Relaxed structures: P42/mnm CrO2(110) on Fd-3m Si(100)

4 cells of CrO2(110) on 5 of Si(100), with [1-1-2] along [01-3]; the film is strained by +4.2% and −2.6% in the plane and −0.9% along its normal. The learned potential PET-MAD placed the film on the substrate, for up to three pairs of terminations. DFT then relaxed up to 6 Å on each side of the interface, with the rest of the substrate held and the rest of the film rigid, and the same atoms of each slab alone.

The interface (32 Cr, 10 H, 64 O and 85 Si atoms), relaxed in r2SCAN+rVV10:
191
Lattice="3.8403 7.6806 0 -7.6806 3.8403 0 0 0 50.4" pbc="T T F"
H -1.918 1.659 7.228
H -5.758 5.5 7.228
H -1.918 5.5 7.228
H 1.923 5.5 7.228
H -1.918 9.34 7.228
H -5.766 3.691 8.378
H -1.926 3.691 8.378
H -5.766 7.531 8.378
H -1.926 7.531 8.378
H 1.915 7.531 8.378
Si -1.92 2.223 8.602
Si -5.761 6.063 8.602
Si -1.92 6.063 8.602
Si 1.92 6.063 8.602
Si -1.92 9.904 8.602
Si -0.001 1.895 9.893
Si -3.842 5.736 9.893
Si -0.001 5.736 9.893
Si -3.842 9.576 9.893
Si -0.001 9.576 9.893
Si -3.84 3.818 11.25
Si 0 3.818 11.25
Si -3.84 7.658 11.25
Si 0 7.658 11.25
Si -3.84 11.498 11.25
Si -5.761 3.842 12.606
Si -1.921 3.842 12.606
Si 1.92 3.842 12.606
Si -1.921 7.683 12.606
Si 1.92 7.683 12.606
Si -1.92 1.92 13.96
Si -5.76 5.76 13.96
Si -1.92 5.76 13.96
Si 1.92 5.76 13.96
Si -1.92 9.601 13.96
Si -3.84 1.92 15.318
Si 0 1.92 15.318
Si -3.84 5.76 15.318
Si 0 5.76 15.318
Si -3.84 9.601 15.318
Si 0 0 16.676
Si -3.84 3.84 16.676
Si 0 3.84 16.676
Si -3.84 7.681 16.676
Si 0 7.681 16.676
Si -5.76 3.84 18.034
Si -1.92 3.84 18.034
Si 1.92 3.84 18.034
Si -1.92 7.681 18.034
Si 1.92 7.681 18.034
Si -1.92 1.92 19.392
Si -5.76 5.76 19.392
Si -1.92 5.76 19.392
Si 1.92 5.76 19.392
Si -1.92 9.601 19.392
Si -3.84 1.92 20.749
Si 0 1.92 20.749
Si -3.84 5.76 20.749
Si 0 5.76 20.749
Si -3.84 9.601 20.749
Si 0 0 22.107
Si -3.84 3.84 22.107
Si 0 3.84 22.107
Si -3.84 7.681 22.107
Si 0 7.681 22.107
Si -5.76 3.84 23.465
Si -1.92 3.84 23.465
Si 1.92 3.84 23.465
Si -1.92 7.681 23.465
Si 1.92 7.681 23.465
Si -1.92 1.92 24.823
Si -5.76 5.76 24.823
Si -1.92 5.76 24.823
Si 1.92 5.76 24.823
Si -1.92 9.601 24.823
Si -0.022 1.881 26.125
Si -3.833 1.993 26.217
Si -3.811 5.726 26.232
Si -0.006 5.827 26.16
Si -3.837 9.545 26.182
Si -0.108 3.841 27.372
Si 3.78 7.64 27.478
Si -3.731 7.64 27.597
Si 0.056 7.757 27.555
Si -3.85 3.86 27.717
Si 1.837 3.724 28.592
Si -5.933 3.814 28.926
Si -1.821 3.91 29.038
Si -1.779 7.738 29.036
Si 1.962 7.73 28.97
Si 1.412 5.611 29.794
Si -6.368 5.805 30.048
Si -0.891 5.858 30.162
Si -1.285 1.96 30.254
Si -1.505 9.699 30.368
O -4.119 2.931 30.97
O 1.77 5.225 31.338
O -5.291 6.042 31.267
O 0.536 7.899 31.251
O -1.848 2.181 31.914
O -0.765 5.872 31.915
O -1.802 8.988 31.929
O -6.451 3.948 32.378
O -2.959 5.214 32.356
Cr 0.154 9.334 32.428
O 0.253 3.121 32.458
Cr -1.371 4.112 32.559
Cr -4.691 4.586 32.556
Cr 1.069 6.611 32.559
Cr -2.421 6.997 32.553
O 2.82 7.194 32.559
Cr -5.676 7.512 32.62
O -3.918 8.069 32.571
Cr -0.232 1.238 32.655
Cr -3.394 9.915 32.689
O -4.125 3.137 33.629
O 1.489 5.125 33.745
O -5.198 6.014 33.723
O 0.51 7.987 33.716
O -2.163 7.047 34.346
O -0.339 1.294 34.429
O -1.313 4.164 34.372
O -3.177 9.908 34.429
O -2.558 2.126 35.594
Cr -0.811 2.729 35.637
Cr -4.164 3.183 35.593
O 0.934 3.298 35.617
O -5.781 4.244 35.602
O -3.52 5.013 35.579
Cr 1.578 5.111 35.621
Cr -1.77 5.593 35.617
Cr -5.131 6.061 35.623
O -0.028 6.172 35.634
O 2.234 6.933 35.59
O -4.477 7.878 35.574
Cr 0.617 7.994 35.624
Cr -2.723 8.459 35.646
O -0.984 9.059 35.625
Cr -3.696 11.362 35.669
O -0.334 1.272 36.822
O -1.294 4.153 36.822
O -2.254 7.033 36.822
O -3.214 9.913 36.822
O -4.174 3.192 37.472
O 1.586 5.113 37.472
O -5.134 6.073 37.472
O 0.626 7.993 37.472
Cr -0.334 1.272 38.691
O -1.951 2.333 38.691
O 0.323 3.091 38.691
O -6.397 4.051 38.691
Cr -1.294 4.153 38.691
Cr -4.654 4.633 38.691
O -2.911 5.214 38.691
O -0.637 5.972 38.691
Cr 1.106 6.553 38.691
Cr -2.254 7.033 38.691
O 2.85 7.134 38.691
Cr -5.614 7.513 38.691
O -3.871 8.094 38.691
O -1.597 8.852 38.691
Cr 0.146 9.433 38.691
Cr -3.214 9.913 38.691
O -4.174 3.192 39.91
O 1.586 5.113 39.91
O -5.134 6.073 39.91
O 0.626 7.993 39.91
O -0.334 1.272 40.56
O -1.294 4.153 40.56
O -2.254 7.033 40.56
O -3.214 9.913 40.56
O -2.557 2.131 41.779
Cr -0.814 2.712 41.779
Cr -4.174 3.192 41.779
O 0.929 3.293 41.779
O -5.791 4.254 41.779
O -3.517 5.012 41.779
Cr 1.586 5.113 41.779
Cr -1.774 5.593 41.779
Cr -5.134 6.073 41.779
O -0.031 6.174 41.779
O 2.243 6.932 41.779
O -4.477 7.892 41.779
Cr 0.626 7.993 41.779
Cr -2.734 8.473 41.779
O -0.991 9.054 41.779
Cr -3.694 11.353 41.779
O -0.334 1.272 42.998
O -1.294 4.153 42.998
O -2.254 7.033 42.998
O -3.214 9.913 42.998

The strained slab of P42/mnm CrO2(110) alone (32 Cr and 64 O atoms), relaxed in r2SCAN+rVV10:
96
Lattice="3.8403 7.6806 0 -7.6806 3.8403 0 0 0 25.6" pbc="T T F"
O -4.533 3.088 7.003
O 1.227 5.008 7.003
O -5.493 5.968 7.003
O 0.267 7.888 7.003
Cr -4.971 4.4 8.02
Cr 0.79 6.32 8.02
Cr -5.931 7.28 8.02
Cr -0.17 9.201 8.02
O -2.281 2.246 8.092
O -0.07 2.983 8.092
O -6.79 3.943 8.091
O -3.241 5.126 8.091
O -1.03 5.863 8.091
O 2.52 7.046 8.091
O -4.201 8.006 8.092
O -1.99 8.743 8.092
Cr -0.697 1.18 8.328
Cr -1.657 4.06 8.328
Cr -2.617 6.94 8.328
Cr -3.577 9.82 8.328
O -4.533 3.087 9.378
O 1.227 5.008 9.378
O -5.493 5.968 9.378
O 0.267 7.888 9.378
O -0.7 1.187 10.087
O -1.66 4.068 10.087
O -2.62 6.948 10.087
O -3.58 9.828 10.087
Cr -4.542 3.113 11.222
Cr 1.219 5.033 11.222
Cr -5.502 5.993 11.222
Cr 0.259 7.913 11.222
O -2.931 2.046 11.259
Cr -1.178 2.624 11.314
O 0.571 3.213 11.259
O -6.149 4.173 11.259
O -3.892 4.926 11.259
Cr -2.139 5.505 11.314
O -0.389 6.093 11.259
O 1.869 6.846 11.259
Cr 3.622 7.425 11.314
O -4.852 7.806 11.259
Cr -3.099 8.385 11.314
O -1.349 8.973 11.259
O -0.699 1.186 12.475
O -1.659 4.066 12.475
O -2.619 6.947 12.475
O -3.579 9.827 12.475
O -4.539 3.106 13.125
O 1.221 5.026 13.125
O -5.5 5.986 13.125
O 0.261 7.907 13.125
Cr -0.699 1.186 14.344
O -2.316 2.247 14.344
O -0.042 3.005 14.344
Cr 1.701 3.586 14.344
O -6.763 3.965 14.344
Cr -1.659 4.066 14.344
Cr -5.019 4.546 14.344
O -3.276 5.127 14.344
O -1.002 5.885 14.344
Cr 0.741 6.466 14.344
Cr -2.619 6.947 14.344
O 2.484 7.048 14.344
O -4.236 8.008 14.344
O -1.962 8.766 14.344
Cr -0.219 9.347 14.344
Cr -3.579 9.827 14.344
O -4.539 3.106 15.563
O 1.221 5.026 15.563
O -5.5 5.986 15.563
O 0.261 7.907 15.563
O -0.699 1.186 16.213
O -1.659 4.066 16.213
O -2.619 6.947 16.213
O -3.579 9.827 16.213
O -2.922 2.045 17.432
Cr -1.179 2.626 17.432
Cr -4.539 3.106 17.432
O 0.564 3.207 17.432
O -6.156 4.167 17.432
O -3.882 4.925 17.432
Cr 1.221 5.026 17.432
Cr -2.139 5.506 17.432
Cr -5.5 5.986 17.432
O -0.396 6.088 17.432
O 1.878 6.845 17.432
Cr 3.621 7.426 17.432
O -4.843 7.806 17.432
Cr 0.261 7.907 17.432
Cr -3.099 8.387 17.432
O -1.356 8.968 17.432
O -0.699 1.186 18.651
O -1.659 4.066 18.651
O -2.619 6.947 18.651
O -3.579 9.827 18.651
